Relaxed structures from a DFT study of cyclo[CCHCHCHCHCH] adsorbed on Ir(111)

They can include metastable forms and reference structures, such as a clean host or a free molecule. Learned potentials proposed many of the starting structures, and made any amorphous part.

A slab (C6H5Ir96), relaxed in rev-vdW-DF2 with the first 64 atoms held:
107
Lattice="10.9144 0 0 -5.4572 9.4522 0 0 0 27.5" pbc="T T F"
Ir 1.364 0.788 6
Ir 4.093 0.788 6
Ir 6.822 0.788 6
Ir 9.55 0.788 6
Ir 0 3.151 6
Ir 2.729 3.151 6
Ir 5.457 3.151 6
Ir 8.186 3.151 6
Ir -1.364 5.514 6
Ir 1.364 5.514 6
Ir 4.093 5.514 6
Ir 6.822 5.514 6
Ir -2.729 7.877 6
Ir 0 7.877 6
Ir 2.729 7.877 6
Ir 5.457 7.877 6
Ir 0 0 8.228
Ir 2.729 0 8.228
Ir 5.457 0 8.228
Ir 8.186 0 8.228
Ir -1.364 2.363 8.228
Ir 1.364 2.363 8.228
Ir 4.093 2.363 8.228
Ir 6.822 2.363 8.228
Ir -2.729 4.726 8.228
Ir 0 4.726 8.228
Ir 2.729 4.726 8.228
Ir 5.457 4.726 8.228
Ir -4.093 7.089 8.228
Ir -1.364 7.089 8.228
Ir 1.364 7.089 8.228
Ir 4.093 7.089 8.228
Ir 0 1.575 10.456
Ir 2.729 1.575 10.456
Ir 5.457 1.575 10.456
Ir 8.186 1.575 10.456
Ir -1.364 3.938 10.456
Ir 1.364 3.938 10.456
Ir 4.093 3.938 10.456
Ir 6.822 3.938 10.456
Ir -2.729 6.301 10.456
Ir 0 6.301 10.456
Ir 2.729 6.301 10.456
Ir 5.457 6.301 10.456
Ir -4.093 8.665 10.456
Ir -1.364 8.665 10.456
Ir 1.364 8.665 10.456
Ir 4.093 8.665 10.456
Ir 1.364 0.788 12.684
Ir 4.093 0.788 12.684
Ir 6.822 0.788 12.684
Ir 9.55 0.788 12.684
Ir 0 3.151 12.684
Ir 2.729 3.151 12.684
Ir 5.457 3.151 12.684
Ir 8.186 3.151 12.684
Ir -1.364 5.514 12.684
Ir 1.364 5.514 12.684
Ir 4.093 5.514 12.684
Ir 6.822 5.514 12.684
Ir -2.729 7.877 12.684
Ir 0 7.877 12.684
Ir 2.729 7.877 12.684
Ir 5.457 7.877 12.684
Ir 0.011 0.001 14.891
Ir 2.74 0.021 14.913
Ir 5.458 0.02 14.909
Ir 8.186 0 14.889
Ir -1.358 2.358 14.896
Ir 1.379 2.371 14.921
Ir 4.088 2.366 14.935
Ir 6.805 2.352 14.909
Ir 0.02 4.715 14.907
Ir 2.729 4.71 14.921
Ir 5.445 4.706 14.913
Ir 8.191 4.713 14.896
Ir -4.081 7.082 14.881
Ir -1.351 7.091 14.896
Ir 1.372 7.087 14.896
Ir 4.098 7.079 14.891
Ir -0.037 1.543 17.061
Ir 8.204 1.559 17.078
Ir -1.347 3.929 17.075
Ir 6.884 3.948 17.06
Ir -2.711 6.292 17.072
Ir 0.017 6.292 17.075
Ir 5.489 6.323 17.062
Ir 2.738 6.35 17.061
Ir -4.096 8.627 17.062
Ir -1.341 8.606 17.061
Ir 1.388 8.657 17.078
Ir 4.109 8.656 17.079
Ir 2.727 1.475 17.222
Ir 5.497 1.553 17.201
Ir 1.329 3.959 17.229
Ir 4.179 3.991 17.222
C 2.348 3.372 18.853
C 4.855 1.926 19.245
C 2.303 1.964 19.25
C 3.543 1.245 19.313
C 4.787 3.402 19.313
C 3.544 4.116 19.25
H 1.371 1.529 19.619
H 3.454 5.141 19.618
H 3.532 0.217 19.688
H 5.671 3.926 19.688
H 5.637 1.474 19.867

A slab (C6H5Ir96), relaxed in rev-vdW-DF2 with the first 64 atoms held:
107
Lattice="10.9144 0 0 -5.4572 9.4522 0 0 0 27.5" pbc="T T F"
Ir 1.364 0.788 6
Ir 4.093 0.788 6
Ir 6.822 0.788 6
Ir 9.55 0.788 6
Ir 0 3.151 6
Ir 2.729 3.151 6
Ir 5.457 3.151 6
Ir 8.186 3.151 6
Ir -1.364 5.514 6
Ir 1.364 5.514 6
Ir 4.093 5.514 6
Ir 6.822 5.514 6
Ir -2.729 7.877 6
Ir 0 7.877 6
Ir 2.729 7.877 6
Ir 5.457 7.877 6
Ir 0 0 8.228
Ir 2.729 0 8.228
Ir 5.457 0 8.228
Ir 8.186 0 8.228
Ir -1.364 2.363 8.228
Ir 1.364 2.363 8.228
Ir 4.093 2.363 8.228
Ir 6.822 2.363 8.228
Ir -2.729 4.726 8.228
Ir 0 4.726 8.228
Ir 2.729 4.726 8.228
Ir 5.457 4.726 8.228
Ir -4.093 7.089 8.228
Ir -1.364 7.089 8.228
Ir 1.364 7.089 8.228
Ir 4.093 7.089 8.228
Ir 0 1.575 10.456
Ir 2.729 1.575 10.456
Ir 5.457 1.575 10.456
Ir 8.186 1.575 10.456
Ir -1.364 3.938 10.456
Ir 1.364 3.938 10.456
Ir 4.093 3.938 10.456
Ir 6.822 3.938 10.456
Ir -2.729 6.301 10.456
Ir 0 6.301 10.456
Ir 2.729 6.301 10.456
Ir 5.457 6.301 10.456
Ir -4.093 8.665 10.456
Ir -1.364 8.665 10.456
Ir 1.364 8.665 10.456
Ir 4.093 8.665 10.456
Ir 1.364 0.788 12.684
Ir 4.093 0.788 12.684
Ir 6.822 0.788 12.684
Ir 9.55 0.788 12.684
Ir 0 3.151 12.684
Ir 2.729 3.151 12.684
Ir 5.457 3.151 12.684
Ir 8.186 3.151 12.684
Ir -1.364 5.514 12.684
Ir 1.364 5.514 12.684
Ir 4.093 5.514 12.684
Ir 6.822 5.514 12.684
Ir -2.729 7.877 12.684
Ir 0 7.877 12.684
Ir 2.729 7.877 12.684
Ir 5.457 7.877 12.684
Ir 5.472 0.003 14.934
Ir 8.18 0.004 14.922
Ir 4.111 2.347 14.912
Ir 6.825 2.345 14.921
Ir 9.534 2.346 14.907
Ir 1.362 2.351 14.9
Ir -0.007 4.726 14.894
Ir 2.723 4.721 14.884
Ir 5.461 4.716 14.889
Ir 8.187 4.722 14.894
Ir -4.084 7.09 14.89
Ir -1.352 7.107 14.911
Ir 1.367 7.108 14.913
Ir 4.091 7.09 14.889
Ir -2.704 9.446 14.909
Ir 5.457 9.447 14.896
Ir 0.002 1.567 17.076
Ir 2.686 1.586 17.062
Ir -1.364 3.928 17.075
Ir 1.365 3.93 17.069
Ir 4.083 3.966 17.063
Ir 6.833 3.984 17.064
Ir 0.003 6.247 17.062
Ir -2.727 6.295 17.075
Ir 2.757 6.261 17.065
Ir 5.471 6.294 17.075
Ir -4.086 8.649 17.078
Ir 4.155 8.629 17.065
Ir 5.388 1.634 17.223
Ir 8.24 1.59 17.222
Ir -1.377 8.646 17.192
Ir 1.398 8.566 17.216
C 7.215 1.012 18.848
C -0.742 9.015 19.241
C 1.806 9.055 19.246
C 4.78 1.04 19.317
C 6.021 1.755 19.251
C 0.569 8.336 19.312
H 6.11 2.78 19.619
H 2.739 8.625 19.62
H 3.896 1.561 19.694
H 0.581 7.308 19.685
H -1.529 8.559 19.855

A slab (C6H5Ir96), relaxed in rev-vdW-DF2 with the first 64 atoms held:
107
Lattice="10.9144 0 0 -5.4572 9.4522 0 0 0 27.5" pbc="T T F"
Ir 1.364 0.788 6
Ir 4.093 0.788 6
Ir 6.822 0.788 6
Ir 9.55 0.788 6
Ir 0 3.151 6
Ir 2.729 3.151 6
Ir 5.457 3.151 6
Ir 8.186 3.151 6
Ir -1.364 5.514 6
Ir 1.364 5.514 6
Ir 4.093 5.514 6
Ir 6.822 5.514 6
Ir -2.729 7.877 6
Ir 0 7.877 6
Ir 2.729 7.877 6
Ir 5.457 7.877 6
Ir 0 0 8.228
Ir 2.729 0 8.228
Ir 5.457 0 8.228
Ir 8.186 0 8.228
Ir -1.364 2.363 8.228
Ir 1.364 2.363 8.228
Ir 4.093 2.363 8.228
Ir 6.822 2.363 8.228
Ir -2.729 4.726 8.228
Ir 0 4.726 8.228
Ir 2.729 4.726 8.228
Ir 5.457 4.726 8.228
Ir -4.093 7.089 8.228
Ir -1.364 7.089 8.228
Ir 1.364 7.089 8.228
Ir 4.093 7.089 8.228
Ir 0 1.575 10.456
Ir 2.729 1.575 10.456
Ir 5.457 1.575 10.456
Ir 8.186 1.575 10.456
Ir -1.364 3.938 10.456
Ir 1.364 3.938 10.456
Ir 4.093 3.938 10.456
Ir 6.822 3.938 10.456
Ir -2.729 6.301 10.456
Ir 0 6.301 10.456
Ir 2.729 6.301 10.456
Ir 5.457 6.301 10.456
Ir -4.093 8.665 10.456
Ir -1.364 8.665 10.456
Ir 1.364 8.665 10.456
Ir 4.093 8.665 10.456
Ir 1.364 0.788 12.684
Ir 4.093 0.788 12.684
Ir 6.822 0.788 12.684
Ir 9.55 0.788 12.684
Ir 0 3.151 12.684
Ir 2.729 3.151 12.684
Ir 5.457 3.151 12.684
Ir 8.186 3.151 12.684
Ir -1.364 5.514 12.684
Ir 1.364 5.514 12.684
Ir 4.093 5.514 12.684
Ir 6.822 5.514 12.684
Ir -2.729 7.877 12.684
Ir 0 7.877 12.684
Ir 2.729 7.877 12.684
Ir 5.457 7.877 12.684
Ir 2.727 0 14.889
Ir 5.466 0 14.889
Ir 8.207 0.011 14.92
Ir 10.906 0.008 14.919
Ir -1.356 2.349 14.922
Ir 1.356 2.35 14.91
Ir 4.098 2.371 14.884
Ir 6.852 2.352 14.921
Ir -2.712 4.705 14.915
Ir -0.005 4.703 14.905
Ir 2.728 4.733 14.89
Ir 5.471 4.73 14.905
Ir -4.091 7.09 14.902
Ir -1.361 7.077 14.891
Ir 1.37 7.088 14.897
Ir 4.101 7.119 14.92
Ir 2.772 1.573 17.067
Ir 5.408 1.567 17.061
Ir 4.1 3.95 17.071
Ir 1.415 3.965 17.059
Ir 6.79 3.972 17.087
Ir -2.713 6.295 17.083
Ir 0.003 6.287 17.076
Ir 2.736 6.308 17.079
Ir 5.464 6.312 17.083
Ir -4.037 8.626 17.067
Ir 1.328 8.617 17.064
Ir -1.353 8.651 17.075
Ir 0.121 1.574 17.22
Ir 8.071 1.578 17.2
Ir -1.348 3.942 17.185
Ir 4.111 8.671 17.204
C 8.4 2.159 19.019
C -1.403 3.092 19.175
C 8.342 0.757 19.254
C -0.104 0.859 19.288
C -0.142 2.296 19.279
C 4.15 9.446 19.263
H 7.429 0.265 19.601
H 0.818 0.389 19.643
H 0.736 2.83 19.659
H -1.504 3.918 19.893
H 4.185 8.565 19.916

A slab (C6H5Ir96), relaxed in rev-vdW-DF2 with the first 64 atoms held:
107
Lattice="10.9144 0 0 -5.4572 9.4522 0 0 0 27.5" pbc="T T F"
Ir 1.364 0.788 6
Ir 4.093 0.788 6
Ir 6.822 0.788 6
Ir 9.55 0.788 6
Ir 0 3.151 6
Ir 2.729 3.151 6
Ir 5.457 3.151 6
Ir 8.186 3.151 6
Ir -1.364 5.514 6
Ir 1.364 5.514 6
Ir 4.093 5.514 6
Ir 6.822 5.514 6
Ir -2.729 7.877 6
Ir 0 7.877 6
Ir 2.729 7.877 6
Ir 5.457 7.877 6
Ir 0 0 8.228
Ir 2.729 0 8.228
Ir 5.457 0 8.228
Ir 8.186 0 8.228
Ir -1.364 2.363 8.228
Ir 1.364 2.363 8.228
Ir 4.093 2.363 8.228
Ir 6.822 2.363 8.228
Ir -2.729 4.726 8.228
Ir 0 4.726 8.228
Ir 2.729 4.726 8.228
Ir 5.457 4.726 8.228
Ir -4.093 7.089 8.228
Ir -1.364 7.089 8.228
Ir 1.364 7.089 8.228
Ir 4.093 7.089 8.228
Ir 0 1.575 10.456
Ir 2.729 1.575 10.456
Ir 5.457 1.575 10.456
Ir 8.186 1.575 10.456
Ir -1.364 3.938 10.456
Ir 1.364 3.938 10.456
Ir 4.093 3.938 10.456
Ir 6.822 3.938 10.456
Ir -2.729 6.301 10.456
Ir 0 6.301 10.456
Ir 2.729 6.301 10.456
Ir 5.457 6.301 10.456
Ir -4.093 8.665 10.456
Ir -1.364 8.665 10.456
Ir 1.364 8.665 10.456
Ir 4.093 8.665 10.456
Ir 1.364 0.788 12.684
Ir 4.093 0.788 12.684
Ir 6.822 0.788 12.684
Ir 9.55 0.788 12.684
Ir 0 3.151 12.684
Ir 2.729 3.151 12.684
Ir 5.457 3.151 12.684
Ir 8.186 3.151 12.684
Ir -1.364 5.514 12.684
Ir 1.364 5.514 12.684
Ir 4.093 5.514 12.684
Ir 6.822 5.514 12.684
Ir -2.729 7.877 12.684
Ir 0 7.877 12.684
Ir 2.729 7.877 12.684
Ir 5.457 7.877 12.684
Ir 8.2 0.003 14.934
Ir 10.909 0.004 14.922
Ir 1.348 2.346 14.907
Ir 6.84 2.347 14.911
Ir 9.554 2.345 14.921
Ir 4.091 2.351 14.9
Ir 0.001 4.722 14.894
Ir 2.722 4.726 14.894
Ir 5.452 4.721 14.884
Ir 8.19 4.716 14.889
Ir -1.355 7.09 14.89
Ir 1.376 7.107 14.911
Ir 4.096 7.108 14.913
Ir 6.82 7.09 14.889
Ir -2.729 9.447 14.896
Ir 0.025 9.446 14.909
Ir 2.73 1.566 17.076
Ir 5.415 1.586 17.062
Ir 1.364 3.928 17.075
Ir 4.094 3.93 17.069
Ir -1.353 3.984 17.064
Ir 6.811 3.966 17.063
Ir 2.731 6.246 17.062
Ir -2.714 6.293 17.075
Ir 0.002 6.294 17.075
Ir 5.486 6.26 17.065
Ir -4.03 8.628 17.065
Ir -1.357 8.648 17.078
Ir 0.054 1.59 17.222
Ir 8.116 1.633 17.222
Ir 1.352 8.645 17.192
Ir 4.127 8.566 17.217
C 9.945 1.009 18.848
C 8.75 1.752 19.249
C 1.987 9.014 19.241
C 4.537 9.053 19.247
C 7.509 1.038 19.316
C 3.299 8.334 19.312
H 8.84 2.778 19.618
H 5.47 8.623 19.62
H 6.625 1.559 19.694
H 3.311 7.306 19.684
H 1.2 8.557 19.853

A slab (C6H5Ir96), relaxed in rev-vdW-DF2 with the first 64 atoms held:
107
Lattice="10.9144 0 0 -5.4572 9.4522 0 0 0 27.5" pbc="T T F"
Ir 1.364 0.788 6
Ir 4.093 0.788 6
Ir 6.822 0.788 6
Ir 9.55 0.788 6
Ir 0 3.151 6
Ir 2.729 3.151 6
Ir 5.457 3.151 6
Ir 8.186 3.151 6
Ir -1.364 5.514 6
Ir 1.364 5.514 6
Ir 4.093 5.514 6
Ir 6.822 5.514 6
Ir -2.729 7.877 6
Ir 0 7.877 6
Ir 2.729 7.877 6
Ir 5.457 7.877 6
Ir 0 0 8.228
Ir 2.729 0 8.228
Ir 5.457 0 8.228
Ir 8.186 0 8.228
Ir -1.364 2.363 8.228
Ir 1.364 2.363 8.228
Ir 4.093 2.363 8.228
Ir 6.822 2.363 8.228
Ir -2.729 4.726 8.228
Ir 0 4.726 8.228
Ir 2.729 4.726 8.228
Ir 5.457 4.726 8.228
Ir -4.093 7.089 8.228
Ir -1.364 7.089 8.228
Ir 1.364 7.089 8.228
Ir 4.093 7.089 8.228
Ir 0 1.575 10.456
Ir 2.729 1.575 10.456
Ir 5.457 1.575 10.456
Ir 8.186 1.575 10.456
Ir -1.364 3.938 10.456
Ir 1.364 3.938 10.456
Ir 4.093 3.938 10.456
Ir 6.822 3.938 10.456
Ir -2.729 6.301 10.456
Ir 0 6.301 10.456
Ir 2.729 6.301 10.456
Ir 5.457 6.301 10.456
Ir -4.093 8.665 10.456
Ir -1.364 8.665 10.456
Ir 1.364 8.665 10.456
Ir 4.093 8.665 10.456
Ir 1.364 0.788 12.684
Ir 4.093 0.788 12.684
Ir 6.822 0.788 12.684
Ir 9.55 0.788 12.684
Ir 0 3.151 12.684
Ir 2.729 3.151 12.684
Ir 5.457 3.151 12.684
Ir 8.186 3.151 12.684
Ir -1.364 5.514 12.684
Ir 1.364 5.514 12.684
Ir 4.093 5.514 12.684
Ir 6.822 5.514 12.684
Ir -2.729 7.877 12.684
Ir 0 7.877 12.684
Ir 2.729 7.877 12.684
Ir 5.457 7.877 12.684
Ir 0.002 0.007 14.887
Ir 4.11 2.343 14.913
Ir 6.815 2.339 14.913
Ir -1.367 2.366 14.888
Ir 1.376 2.365 14.893
Ir -2.723 4.727 14.901
Ir 0.008 4.749 14.913
Ir 2.732 4.726 14.902
Ir 5.463 4.716 14.89
Ir -4.082 7.09 14.887
Ir -1.343 7.093 14.915
Ir 1.359 7.093 14.911
Ir 4.094 7.088 14.889
Ir -2.704 9.438 14.913
Ir 0.004 9.434 14.934
Ir 2.715 9.434 14.914
Ir 0.008 1.587 17.072
Ir 2.696 1.604 17.061
Ir 8.24 1.601 17.06
Ir -1.351 3.937 17.075
Ir 1.374 3.936 17.077
Ir 4.105 3.938 17.081
Ir 6.838 3.937 17.08
Ir -2.754 6.273 17.062
Ir 2.78 6.268 17.065
Ir 5.471 6.294 17.073
Ir -4.12 8.661 17.063
Ir 4.147 8.663 17.066
Ir 5.468 1.649 17.235
Ir 0.015 6.296 17.173
Ir -1.463 8.648 17.226
Ir 1.483 8.638 17.231
C 5.498 0.484 18.855
C 0.027 7.039 19.234
C -1.204 9.27 19.246
C -1.214 7.837 19.309
C 1.272 7.832 19.314
C 1.277 9.267 19.256
H 3.42 0.408 19.637
H 7.583 0.395 19.627
H -2.11 7.337 19.688
H 2.166 7.324 19.686
H 0.025 6.121 19.835
